Relaxed structures from a DFT study of an adlayer of tmeda on Si-terminated CoSi2(111)

They can include metastable forms and reference structures, such as a clean host or a free molecule. Learned potentials proposed many of the starting structures, and made any amorphous part.

A slab (C18Co48H48N6Si96), relaxed in rev-vdW-DF2 with the first 72 atoms held:
216
Lattice="13.1029 0 0 -6.5515 11.3475 0 0 0 30" pbc="T T F"
Si 4.368 0 6
Si 10.919 0 6
Si 1.092 1.891 6
Si 7.643 1.891 6
Si -2.184 3.783 6
Si 4.368 3.783 6
Si 1.092 5.674 6
Si 7.643 5.674 6
Si -2.184 7.565 6
Si 4.368 7.565 6
Si -5.46 9.456 6
Si 1.092 9.456 6
Co 2.184 0 6.772
Co 8.735 0 6.772
Co -1.092 1.891 6.772
Co 5.46 1.891 6.772
Co 2.184 3.783 6.772
Co 8.735 3.783 6.772
Co -1.092 5.674 6.772
Co 5.459 5.674 6.772
Co -4.368 7.565 6.772
Co 2.184 7.565 6.772
Co -1.092 9.456 6.772
Co 5.459 9.456 6.772
Si 0 0 7.544
Si 6.551 0 7.544
Si 3.276 1.891 7.544
Si 9.827 1.891 7.544
Si 0 3.783 7.544
Si 6.551 3.783 7.544
Si -3.276 5.674 7.544
Si 3.276 5.674 7.544
Si 0 7.565 7.544
Si 6.551 7.565 7.544
Si -3.276 9.456 7.544
Si 3.276 9.456 7.544
Si 2.184 0 9.088
Si 8.735 0 9.088
Si -1.092 1.891 9.088
Si 5.46 1.891 9.088
Si 2.184 3.783 9.088
Si 8.735 3.783 9.088
Si -1.092 5.674 9.088
Si 5.459 5.674 9.088
Si -4.368 7.565 9.088
Si 2.184 7.565 9.088
Si -1.092 9.456 9.088
Si 5.459 9.456 9.088
Co 0 0 9.861
Co 6.551 0 9.861
Co 3.276 1.891 9.861
Co 9.827 1.891 9.861
Co 0 3.783 9.861
Co 6.551 3.783 9.861
Co -3.276 5.674 9.861
Co 3.276 5.674 9.861
Co 0 7.565 9.861
Co 6.551 7.565 9.861
Co -3.276 9.456 9.861
Co 3.276 9.456 9.861
Si 4.368 0 10.633
Si 10.919 0 10.633
Si 1.092 1.891 10.633
Si 7.643 1.891 10.633
Si -2.184 3.783 10.633
Si 4.368 3.783 10.633
Si 1.092 5.674 10.633
Si 7.643 5.674 10.633
Si -2.184 7.565 10.633
Si 4.368 7.565 10.633
Si -5.46 9.456 10.633
Si 1.092 9.456 10.633
Si 6.549 -0.001 12.185
Si 3.275 1.889 12.186
Si 9.824 1.89 12.186
Si -0.002 3.779 12.184
Si 6.551 3.781 12.186
Si 3.275 5.669 12.187
Si 9.826 5.673 12.187
Si -0.002 7.563 12.187
Si 6.552 7.563 12.184
Si -3.277 9.457 12.186
Si 3.275 9.455 12.186
Si -6.552 11.346 12.186
Co 4.367 -0.001 12.942
Co 10.919 0.001 12.929
Co 1.091 1.889 12.939
Co 7.641 1.891 12.942
Co 4.369 3.778 12.933
Co 10.917 3.78 12.94
Co 1.09 5.671 12.94
Co 7.644 5.672 12.939
Co -2.187 7.566 12.931
Co 4.367 7.561 12.937
Co -5.46 9.456 12.94
Co 1.09 9.455 12.94
Si 2.184 0 13.72
Si 8.732 -0.001 13.713
Si -1.091 1.893 13.717
Si 5.46 1.885 13.725
Si 2.181 3.78 13.714
Si 8.734 3.782 13.719
Si -1.094 5.671 13.709
Si 5.46 5.673 13.713
Si 2.183 7.564 13.71
Si 8.73 7.564 13.718
Si -1.092 9.458 13.717
Si 5.46 9.454 13.709
Si 10.922 0.007 15.241
Si 4.373 3.773 15.247
Si -2.192 7.572 15.245
Si 4.371 0 15.266
Si 1.093 1.896 15.262
Si 7.641 1.888 15.267
Si -2.181 3.785 15.263
Si 1.086 5.667 15.265
Si 7.642 5.678 15.262
Si 4.377 7.564 15.258
Si 1.088 9.466 15.264
Si 7.641 9.456 15.263
Co 2.184 0.001 16.018
Co 8.732 0.001 16.011
Co -1.087 1.904 16.021
Co 5.468 1.875 16.032
Co 2.176 3.779 16.014
Co 8.733 3.782 16.017
Co -1.093 5.673 16.005
Co 5.466 5.675 16.014
Co 2.183 7.565 16.003
Co 8.718 7.567 16.022
Co -1.093 9.464 16.02
Co 5.462 9.452 16.006
Si 13.096 0.006 16.667
Si 3.282 1.897 16.686
Si 9.831 1.886 16.678
Si 6.545 3.781 16.688
Si -3.272 5.68 16.667
Si 3.281 5.668 16.651
Si -0.008 7.57 16.663
Si -3.281 9.448 16.689
Si 3.285 9.459 16.659
Si -0.006 3.791 16.797
Si 6.537 7.568 16.794
Si 0.012 11.336 16.807
H 1.579 5.207 18.655
H 7.194 5.614 18.841
H 4.591 0.506 18.863
H 8.139 1.383 18.916
N 0.007 3.854 18.923
H 4.422 7.95 18.877
H 0.304 1.772 18.951
H 11.248 2.877 19.043
H -1.946 4.66 19.013
H 0.014 5.945 19.001
H 8.46 6.847 19.034
N 6.496 7.574 18.95
H -5.222 9.165 18.983
H 0.507 9.226 18.974
H 6.162 9.648 19.012
H 1.919 10.32 18.988
N 0.052 11.289 18.951
H 6.492 2.04 19.15
H 1.795 2.744 19.096
H 4.87 6.239 19.137
H -1.668 10.117 19.07
C 0.687 5.128 19.301
C 7.174 1.222 19.421
C 0.744 2.671 19.41
C -1.391 3.802 19.416
C 7.465 6.533 19.389
C 5.118 7.275 19.4
C 6.892 8.924 19.399
C 0.908 10.164 19.386
C -1.355 11.114 19.415
H 8.496 4.077 19.61
H -4.147 11.332 19.728
H -3.102 8.948 20.288
H 7.329 1.198 20.512
H 0.669 2.602 20.507
H -1.391 3.83 20.515
H 5.026 7.426 20.489
H 6.919 8.98 20.5
H 0.951 10.107 20.486
C 8.503 4.079 20.71
C 1.164 5.28 20.739
H -1.268 6.499 20.664
C 2.561 0.177 20.812
H 1.782 6.215 20.754
H 2.731 1.257 20.943
C 7.522 6.277 20.894
C -1.573 11.266 20.932
H 9.343 3.453 21.044
H 1.852 4.459 20.997
H 7.556 3.609 21.07
H 5.072 0.98 21.22
N 8.663 5.429 21.236
H 6.571 5.814 21.254
C -3.037 9.356 21.322
H -4.919 11.257 21.341
H 7.646 7.227 21.437
N -2.874 10.797 21.398
H -0.806 10.707 21.494
C -0.717 6.515 21.615
H -0.12 7.458 21.659
N 0.123 5.335 21.762
H -2.193 8.867 21.829
H -3.962 9.071 21.848
H -1.46 6.538 22.425
C 8.856 5.392 22.678
H 9.745 4.788 22.915
C 0.715 5.288 23.09
H 9.014 6.411 23.062
H 1.307 4.368 23.204
H 7.985 4.949 23.216
H 1.385 6.157 23.288
H -0.077 5.289 23.852

A slab (C18Co48H48N6Si96), relaxed in rev-vdW-DF2 with the first 72 atoms held:
216
Lattice="13.1029 0 0 -6.5515 11.3475 0 0 0 30" pbc="T T F"
Si 4.368 0 6
Si 10.919 0 6
Si 1.092 1.891 6
Si 7.643 1.891 6
Si -2.184 3.783 6
Si 4.368 3.783 6
Si 1.092 5.674 6
Si 7.643 5.674 6
Si -2.184 7.565 6
Si 4.368 7.565 6
Si -5.46 9.456 6
Si 1.092 9.456 6
Co 2.184 0 6.772
Co 8.735 0 6.772
Co -1.092 1.891 6.772
Co 5.46 1.891 6.772
Co 2.184 3.783 6.772
Co 8.735 3.783 6.772
Co -1.092 5.674 6.772
Co 5.459 5.674 6.772
Co -4.368 7.565 6.772
Co 2.184 7.565 6.772
Co -1.092 9.456 6.772
Co 5.459 9.456 6.772
Si 0 0 7.544
Si 6.551 0 7.544
Si 3.276 1.891 7.544
Si 9.827 1.891 7.544
Si 0 3.783 7.544
Si 6.551 3.783 7.544
Si -3.276 5.674 7.544
Si 3.276 5.674 7.544
Si 0 7.565 7.544
Si 6.551 7.565 7.544
Si -3.276 9.456 7.544
Si 3.276 9.456 7.544
Si 2.184 0 9.088
Si 8.735 0 9.088
Si -1.092 1.891 9.088
Si 5.46 1.891 9.088
Si 2.184 3.783 9.088
Si 8.735 3.783 9.088
Si -1.092 5.674 9.088
Si 5.459 5.674 9.088
Si -4.368 7.565 9.088
Si 2.184 7.565 9.088
Si -1.092 9.456 9.088
Si 5.459 9.456 9.088
Co 0 0 9.861
Co 6.551 0 9.861
Co 3.276 1.891 9.861
Co 9.827 1.891 9.861
Co 0 3.783 9.861
Co 6.551 3.783 9.861
Co -3.276 5.674 9.861
Co 3.276 5.674 9.861
Co 0 7.565 9.861
Co 6.551 7.565 9.861
Co -3.276 9.456 9.861
Co 3.276 9.456 9.861
Si 4.368 0 10.633
Si 10.919 0 10.633
Si 1.092 1.891 10.633
Si 7.643 1.891 10.633
Si -2.184 3.783 10.633
Si 4.368 3.783 10.633
Si 1.092 5.674 10.633
Si 7.643 5.674 10.633
Si -2.184 7.565 10.633
Si 4.368 7.565 10.633
Si -5.46 9.456 10.633
Si 1.092 9.456 10.633
Si 3.274 1.89 12.186
Si 9.825 1.888 12.186
Si -0.001 3.78 12.186
Si 6.551 3.779 12.186
Si 3.275 5.673 12.184
Si 9.825 5.669 12.184
Si -0.002 7.563 12.186
Si 6.55 7.561 12.187
Si -3.278 9.453 12.186
Si 3.274 9.454 12.187
Si -0.002 11.345 12.184
Si 6.549 11.345 12.186
Co 1.089 1.888 12.935
Co 7.642 1.888 12.938
Co 4.366 3.782 12.936
Co 10.918 3.779 12.941
Co 1.092 5.672 12.935
Co 7.642 5.67 12.938
Co -2.187 7.562 12.936
Co 4.367 7.563 12.942
Co 1.09 9.455 12.937
Co 7.641 9.454 12.936
Co -2.186 11.345 12.938
Co 4.366 11.345 12.938
Si 5.46 1.887 13.71
Si 12.009 1.889 13.72
Si 2.184 3.783 13.714
Si 8.735 3.784 13.717
Si -1.096 5.672 13.709
Si 5.455 5.671 13.717
Si 2.184 7.56 13.713
Si 8.735 7.559 13.716
Si -1.091 9.457 13.712
Si 5.458 9.455 13.72
Si -4.369 11.345 13.716
Si 2.179 11.346 13.72
Si 1.092 1.892 15.247
Si 4.368 0.002 15.26
Si 10.915 0.001 15.253
Si 7.647 1.894 15.261
Si -2.184 3.781 15.264
Si 4.369 3.783 15.258
Si 1.094 5.675 15.256
Si 7.64 5.673 15.261
Si -2.185 7.566 15.257
Si 4.369 7.565 15.267
Si 1.095 9.457 15.258
Si 7.642 9.452 15.25
Co 8.721 0.001 16.025
Co 5.466 1.878 16.006
Co 12.014 1.881 16.023
Co 2.191 3.794 16.015
Co 8.744 3.795 16.017
Co -1.105 5.672 16.004
Co 5.443 5.673 16.017
Co 8.74 7.548 16.018
Co 2.192 7.551 16.01
Co -1.084 9.471 16.01
Co 5.462 9.463 16.022
Co -4.379 11.345 16.018
Si -0.004 7.564 16.649
Si 3.27 1.893 16.659
Si 9.826 1.891 16.683
Si 0.009 3.778 16.66
Si 6.548 3.781 16.662
Si 6.555 7.568 16.676
Si -3.277 9.45 16.659
Si 3.271 9.46 16.674
Si 6.55 11.346 16.723
Si 6.554 0.003 16.802
Si -3.271 5.675 16.805
Si 3.273 5.668 16.81
H -2.018 10.709 18.747
H 3.745 7.721 18.76
H -1.414 4.653 18.856
H 1.253 5.066 18.903
H 7.845 6.252 18.923
N 6.5 0.008 18.965
H 4.723 1.111 18.984
H 6.856 2.083 19.043
H 10.262 3.611 18.966
H 4.832 4.294 19.048
N -3.24 5.658 18.952
N 3.26 5.698 18.953
H 5.12 6.637 19.036
H -1.678 7.073 19.045
H -3.327 7.762 19.001
H 1.545 9.985 18.983
H 8.319 1.056 19.055
H 3.186 3.595 19.085
H 8.113 4.495 19.104
H 1.484 6.83 19.082
H -0.081 9.252 19.103
C 5.065 0.126 19.339
H -4.091 11.156 19.308
C 7.295 1.157 19.443
C -2.375 4.521 19.379
C 8.468 5.487 19.412
C 1.856 5.845 19.395
C 4.094 6.865 19.364
C -2.706 6.956 19.42
C 0.547 10.09 19.437
C 3.815 4.419 19.45
H 4.783 9.669 19.528
H -0.22 2.634 19.692
H 10.54 1.65 20.032
H 6.703 8.039 19.987
C -4.174 11.027 20.396
H 7.318 1.189 20.545
H 8.398 5.602 20.506
H 1.779 5.735 20.49
H -2.721 7.012 20.521
H 0.637 10.086 20.537
H 3.834 4.401 20.552
C 4.601 9.609 20.623
H -4.1 9.937 20.628
H 1.376 0.023 20.692
C -0.251 2.841 20.785
H 3.538 9.828 20.813
C -1.811 11.329 20.824
C -2.152 4.38 20.896
C 4.064 7.231 20.858
H 0.401 3.703 20.996
C 6.368 8.033 21.048
N 3.388 0.457 21.107
C 10.626 1.969 21.096
H -1.694 10.264 21.146
H 5.204 10.399 21.098
H 3.044 7.528 21.155
N 4.955 8.329 21.221
H 0.172 1.964 21.299
N -1.587 3.099 21.305
H -1.472 5.172 21.253
H 5.435 0.582 21.435
H 9.999 4.501 21.44
H 9.62 2.217 21.468
H 4.343 6.361 21.477
H 6.594 7.046 21.482
H 6.964 8.788 21.583
H 10.997 1.106 21.669
C 3.136 0.439 22.54
H 2.137 0.85 22.745
H -3.371 10.758 22.969
H 3.88 1.059 23.061

A slab (C18Co48H48N6Si96), relaxed in rev-vdW-DF2 with the first 72 atoms held:
216
Lattice="13.1029 0 0 -6.5515 11.3475 0 0 0 30" pbc="T T F"
Si 4.368 0 6
Si 10.919 0 6
Si 1.092 1.891 6
Si 7.643 1.891 6
Si -2.184 3.783 6
Si 4.368 3.783 6
Si 1.092 5.674 6
Si 7.643 5.674 6
Si -2.184 7.565 6
Si 4.368 7.565 6
Si -5.46 9.456 6
Si 1.092 9.456 6
Co 2.184 0 6.772
Co 8.735 0 6.772
Co -1.092 1.891 6.772
Co 5.46 1.891 6.772
Co 2.184 3.783 6.772
Co 8.735 3.783 6.772
Co -1.092 5.674 6.772
Co 5.459 5.674 6.772
Co -4.368 7.565 6.772
Co 2.184 7.565 6.772
Co -1.092 9.456 6.772
Co 5.459 9.456 6.772
Si 0 0 7.544
Si 6.551 0 7.544
Si 3.276 1.891 7.544
Si 9.827 1.891 7.544
Si 0 3.783 7.544
Si 6.551 3.783 7.544
Si -3.276 5.674 7.544
Si 3.276 5.674 7.544
Si 0 7.565 7.544
Si 6.551 7.565 7.544
Si -3.276 9.456 7.544
Si 3.276 9.456 7.544
Si 2.184 0 9.088
Si 8.735 0 9.088
Si -1.092 1.891 9.088
Si 5.46 1.891 9.088
Si 2.184 3.783 9.088
Si 8.735 3.783 9.088
Si -1.092 5.674 9.088
Si 5.459 5.674 9.088
Si -4.368 7.565 9.088
Si 2.184 7.565 9.088
Si -1.092 9.456 9.088
Si 5.459 9.456 9.088
Co 0 0 9.861
Co 6.551 0 9.861
Co 3.276 1.891 9.861
Co 9.827 1.891 9.861
Co 0 3.783 9.861
Co 6.551 3.783 9.861
Co -3.276 5.674 9.861
Co 3.276 5.674 9.861
Co 0 7.565 9.861
Co 6.551 7.565 9.861
Co -3.276 9.456 9.861
Co 3.276 9.456 9.861
Si 4.368 0 10.633
Si 10.919 0 10.633
Si 1.092 1.891 10.633
Si 7.643 1.891 10.633
Si -2.184 3.783 10.633
Si 4.368 3.783 10.633
Si 1.092 5.674 10.633
Si 7.643 5.674 10.633
Si -2.184 7.565 10.633
Si 4.368 7.565 10.633
Si -5.46 9.456 10.633
Si 1.092 9.456 10.633
Si 3.274 1.889 12.186
Si 9.825 1.888 12.185
Si -0.002 3.779 12.187
Si 6.55 3.779 12.187
Si 3.275 5.67 12.184
Si 9.824 5.669 12.184
Si -0.002 7.562 12.186
Si 6.55 7.562 12.186
Si -3.278 9.453 12.187
Si 3.275 9.454 12.187
Si -0.003 11.346 12.184
Si 6.55 11.346 12.186
Co 1.09 1.888 12.936
Co 7.642 1.889 12.938
Co 4.367 3.779 12.938
Co 10.916 3.779 12.94
Co 1.092 5.671 12.937
Co 7.641 5.671 12.938
Co -2.187 7.561 12.937
Co 4.367 7.562 12.941
Co 1.09 9.455 12.936
Co 7.641 9.455 12.936
Co -2.186 11.346 12.941
Co 4.368 11.346 12.936
Si 5.462 1.886 13.718
Si 12.01 1.89 13.72
Si 2.185 3.783 13.715
Si 8.734 3.785 13.719
Si -1.097 5.671 13.711
Si 5.454 5.669 13.718
Si 2.184 7.559 13.711
Si 8.734 7.56 13.715
Si -1.091 9.457 13.712
Si 5.458 9.454 13.719
Si -4.368 11.345 13.72
Si 2.18 11.346 13.715
Si 10.919 0.003 15.25
Si 1.094 1.89 15.249
Si 7.641 9.455 15.249
Si 4.368 0.002 15.264
Si 7.649 1.895 15.26
Si 4.369 3.775 15.26
Si 10.917 3.782 15.263
Si 1.09 5.672 15.26
Si 7.637 5.676 15.259
Si -2.185 7.567 15.26
Si 4.368 7.563 15.265
Si 1.094 9.456 15.259
Co 2.175 0 16.023
Co 8.725 0.002 16.015
Co 5.47 1.871 16.019
Co 12.013 1.882 16.024
Co 2.192 3.788 16.016
Co 8.745 3.801 16.021
Co -1.11 5.674 16.008
Co 5.437 5.671 16.019
Co 2.189 7.548 16.008
Co 8.735 7.554 16.015
Co -1.083 9.469 16.01
Co 5.464 9.461 16.022
Si 3.276 1.895 16.687
Si 9.821 1.889 16.688
Si 0.005 3.78 16.652
Si 6.552 3.781 16.652
Si -0.002 7.564 16.669
Si 6.552 7.561 16.686
Si -3.279 9.451 16.653
Si 3.274 9.459 16.652
Si 6.55 11.346 16.721
Si -3.279 5.689 16.809
Si 3.264 5.664 16.809
Si 0.014 11.342 16.809
H 4.529 0.438 18.757
H 10.459 3.703 18.756
H 4.666 7.204 18.756
H 8.024 1.477 18.984
H 3.817 3.658 18.982
H -1.329 4.869 19.012
N -3.252 5.687 18.969
N 3.251 5.686 18.968
H 1.21 6.221 19.007
H 7.811 6.211 18.986
H -1.768 7.188 19.008
H 2.999 7.761 19.013
H 0.558 9.284 19.008
H -1.67 10.063 19.014
N -0.001 11.319 18.969
H 6.341 2.065 19.129
H 1.539 4.465 19.089
H 8.143 4.459 19.129
H 5.168 4.821 19.128
H -3.454 7.78 19.091
H 1.913 10.448 19.09
C 7.044 1.282 19.446
H -1.017 2.318 19.358
C -2.335 4.579 19.352
C 4.139 4.604 19.445
C 1.869 5.453 19.44
C 8.47 5.459 19.447
C -2.763 7.001 19.441
C 3.753 7.034 19.352
H 5.051 9.306 19.36
C 0.893 10.239 19.441
H -4.035 11.067 19.36
C -1.419 11.079 19.353
C -1.05 2.182 20.449
C -4.136 11.165 20.45
H 7.148 1.281 20.544
H 4.086 4.514 20.543
H 1.813 5.481 20.54
H 8.419 5.549 20.545
H -2.71 7.035 20.541
C 5.186 9.345 20.45
H 0.896 10.177 20.541
H 2.313 0.904 20.691
H -0.145 1.63 20.741
H 11.164 1.55 20.692
H 6.178 8.89 20.691
H 5.211 10.404 20.744
H -5.066 10.657 20.744
C -2.285 4.23 20.84
C 4.031 7.25 20.84
C -1.745 11.212 20.84
H 4.776 0.942 21.138
N -1.081 3.462 21.149
H 9.9 3.665 21.139
H 4.979 6.738 21.137
N 4.094 8.676 21.151
N -3.012 10.554 21.152
H -2.256 5.147 21.452
H 3.223 6.816 21.452
H -0.965 10.73 21.453
C -0.957 3.264 22.584
C 4.205 8.881 22.586
C -3.245 10.548 22.587
H -0.019 2.733 22.803
H -4.173 10.001 22.807
H 4.195 9.958 22.807
H 3.209 0.228 23.009
H 11.305 2.666 23.009
H 5.144 8.451 23.009
H -0.935 4.236 23.099
H 3.352 8.413 23.101
H -2.413 10.044 23.102

A slab (C24Co48H64N8Si96), relaxed in rev-vdW-DF2 with the first 72 atoms held:
240
Lattice="13.1029 0 0 -6.5515 11.3475 0 0 0 30" pbc="T T F"
Si 4.368 0 6
Si 10.919 0 6
Si 1.092 1.891 6
Si 7.643 1.891 6
Si -2.184 3.783 6
Si 4.368 3.783 6
Si 1.092 5.674 6
Si 7.643 5.674 6
Si -2.184 7.565 6
Si 4.368 7.565 6
Si -5.46 9.456 6
Si 1.092 9.456 6
Co 2.184 0 6.772
Co 8.735 0 6.772
Co -1.092 1.891 6.772
Co 5.46 1.891 6.772
Co 2.184 3.783 6.772
Co 8.735 3.783 6.772
Co -1.092 5.674 6.772
Co 5.459 5.674 6.772
Co -4.368 7.565 6.772
Co 2.184 7.565 6.772
Co -1.092 9.456 6.772
Co 5.459 9.456 6.772
Si 0 0 7.544
Si 6.551 0 7.544
Si 3.276 1.891 7.544
Si 9.827 1.891 7.544
Si 0 3.783 7.544
Si 6.551 3.783 7.544
Si -3.276 5.674 7.544
Si 3.276 5.674 7.544
Si 0 7.565 7.544
Si 6.551 7.565 7.544
Si -3.276 9.456 7.544
Si 3.276 9.456 7.544
Si 2.184 0 9.088
Si 8.735 0 9.088
Si -1.092 1.891 9.088
Si 5.46 1.891 9.088
Si 2.184 3.783 9.088
Si 8.735 3.783 9.088
Si -1.092 5.674 9.088
Si 5.459 5.674 9.088
Si -4.368 7.565 9.088
Si 2.184 7.565 9.088
Si -1.092 9.456 9.088
Si 5.459 9.456 9.088
Co 0 0 9.861
Co 6.551 0 9.861
Co 3.276 1.891 9.861
Co 9.827 1.891 9.861
Co 0 3.783 9.861
Co 6.551 3.783 9.861
Co -3.276 5.674 9.861
Co 3.276 5.674 9.861
Co 0 7.565 9.861
Co 6.551 7.565 9.861
Co -3.276 9.456 9.861
Co 3.276 9.456 9.861
Si 4.368 0 10.633
Si 10.919 0 10.633
Si 1.092 1.891 10.633
Si 7.643 1.891 10.633
Si -2.184 3.783 10.633
Si 4.368 3.783 10.633
Si 1.092 5.674 10.633
Si 7.643 5.674 10.633
Si -2.184 7.565 10.633
Si 4.368 7.565 10.633
Si -5.46 9.456 10.633
Si 1.092 9.456 10.633
Si 3.274 1.889 12.186
Si 9.825 1.888 12.186
Si -0.002 3.779 12.187
Si 6.55 3.78 12.187
Si 3.274 5.67 12.186
Si 9.825 5.67 12.186
Si -0.002 7.562 12.186
Si 6.55 7.562 12.186
Si -3.277 9.453 12.187
Si 3.274 9.453 12.187
Si -0.002 11.344 12.186
Si 6.55 11.344 12.186
Co 1.09 1.888 12.936
Co 7.641 1.888 12.936
Co 4.366 3.78 12.938
Co 10.917 3.78 12.937
Co 1.09 5.671 12.937
Co 7.642 5.672 12.937
Co -2.186 7.562 12.936
Co 4.366 7.562 12.936
Co 1.09 9.454 12.937
Co 7.642 9.454 12.938
Co -2.185 11.346 12.937
Co 4.366 11.345 12.937
Si 5.46 1.885 13.717
Si 12.012 1.885 13.716
Si 2.184 3.783 13.715
Si 8.735 3.783 13.715
Si -1.097 5.671 13.716
Si 5.455 5.671 13.718
Si 2.184 7.559 13.716
Si 8.736 7.559 13.717
Si -1.092 9.457 13.714
Si 5.459 9.457 13.714
Si -4.373 11.345 13.717
Si 2.179 11.345 13.716
Si 4.363 -0.001 15.26
Si 10.915 -0.001 15.259
Si 1.093 1.892 15.257
Si 7.644 1.893 15.257
Si 4.37 3.777 15.26
Si 10.921 3.777 15.26
Si 1.088 5.673 15.259
Si 7.638 5.673 15.26
Si -2.183 7.566 15.257
Si 4.369 7.566 15.257
Si -5.458 9.451 15.26
Si 1.094 9.451 15.259
Co 5.467 1.87 16.018
Co 12.019 1.87 16.017
Co 2.191 3.796 16.014
Co 8.742 3.796 16.014
Co -1.11 5.671 16.017
Co 5.441 5.671 16.019
Co 2.192 7.544 16.017
Co 8.743 7.544 16.018
Co -1.086 9.47 16.014
Co 5.466 9.47 16.014
Co -4.386 11.345 16.019
Co 2.165 11.345 16.017
Si 3.27 1.894 16.668
Si 9.822 1.894 16.666
Si -0.001 3.778 16.659
Si 6.55 3.778 16.661
Si -0.005 7.568 16.665
Si 6.546 7.568 16.668
Si -3.277 9.452 16.661
Si 3.275 9.452 16.659
Si -3.272 5.667 16.803
Si 3.28 5.667 16.804
Si -6.547 11.341 16.804
Si 0.004 11.341 16.804
H 4.539 0.576 18.675
H 11.085 0.575 18.662
H 1.259 6.253 18.66
H 7.817 6.257 18.674
H 1.594 1.315 18.971
H 8.151 1.313 18.964
H -1.508 4.574 19.042
N 3.241 5.665 18.986
N 9.799 5.662 18.985
H -1.672 6.981 18.965
H 4.872 6.986 18.972
H 1.772 10.253 19.042
N -0.028 11.335 18.985
N 6.517 11.339 18.986
H -0.003 2.097 19.112
H 6.555 2.094 19.115
H 3.562 3.582 19.064
H 10.118 3.578 19.059
H 1.466 4.569 19.142
H 5.038 4.579 19.055
H 8.022 4.57 19.143
H -3.266 7.768 19.114
H 3.276 7.772 19.111
H 0.298 9.252 19.058
H 6.844 9.256 19.063
H -1.8 10.237 19.144
H 4.745 10.239 19.142
H -4.786 10.257 19.053
C 0.601 1.24 19.444
C 7.161 1.236 19.442
C 1.802 5.593 19.364
C 8.362 5.591 19.37
C -2.663 6.909 19.442
C 3.879 6.913 19.444
C -1.465 11.259 19.371
C 5.079 11.263 19.365
C -2.525 4.496 19.457
C 4.018 4.501 19.464
C -5.805 10.176 19.463
C 0.755 10.171 19.456
H 0.705 1.236 20.542
H 7.271 1.23 20.54
H -2.553 6.902 20.54
H 3.982 6.909 20.542
H -2.497 4.479 20.559
H 4.04 4.484 20.566
H -5.783 10.159 20.565
H 0.783 10.153 20.558
H 3.595 0.319 20.833
H 10.128 0.332 20.813
C 4.713 0.35 20.782
C 11.247 0.362 20.77
H 0.3 6.014 20.81
C 1.418 6.042 20.769
H 6.871 6.005 20.832
C 7.99 6.031 20.781
H 4.993 1.407 20.926
H 11.526 1.42 20.91
H 1.7 7.099 20.909
H 8.273 7.087 20.925
H 1.789 3.386 20.966
H 8.356 3.374 20.958
H -1.461 9.042 20.959
H 5.072 9.055 20.965
C 1.517 3.904 21.895
C 8.097 3.887 21.893
N 1.997 5.278 21.873
N 8.578 5.26 21.875
C -1.722 9.554 21.894
C 4.801 9.572 21.894
N -1.246 10.929 21.875
N 5.277 10.946 21.873
H 0.408 3.846 22.01
H 6.989 3.829 22.023
H -2.829 9.492 22.024
H 3.692 9.51 22.011
H 8.57 3.339 22.722
H 1.98 3.363 22.733
H -1.246 9.008 22.723
H 5.266 9.03 22.732
C 11.562 0.258 23.142
H 5.473 1.252 23.136
H 11.978 1.277 23.127
C 1.731 5.939 23.141
C 8.33 5.914 23.15
H 8.751 6.93 23.136
H 2.149 6.957 23.126
C 5.056 0.234 23.15
H 3.968 0.31 23.385
H 10.471 0.333 23.363
H 0.639 6.017 23.36
H 7.242 5.994 23.384
H 8.812 5.348 23.96
H 2.204 5.38 23.961
H -1.01 11.018 23.96
H 5.487 11.047 23.961
